Relaxed structures from a DFT study of gaseous IrHCl; name: chlorohydridoiridium

They can include metastable forms and fragments. An ion may have rearranged or come apart. Learned potentials proposed many of the starting structures.

The neutral form of IrHCl (1 Cl, 1 H and 1 Ir atoms, doublet), relaxed in ωB97X-D3(BJ):
3
pbc="F F F"
Ir 0.111 0.494 0.612
H 1.326 -0.365 0.209
Cl -1.437 -0.129 -0.821

The cation of IrHCl (1 Cl, 1 H and 1 Ir atoms, charge +1, triplet), relaxed in ωB97X-D3(BJ):
3
pbc="F F F"
Ir 0.108 0.53 0.663
H 1.19 -0.408 0.119
Cl -1.298 -0.122 -0.782

The anion of IrHCl (1 Cl, 1 H and 1 Ir atoms, charge -1, triplet), relaxed in ωB97X-D3(BJ):
3
pbc="F F F"
Ir 0.217 -0.007 0.089
H 1.741 -0.047 0.719
Cl -1.958 0.054 -0.808
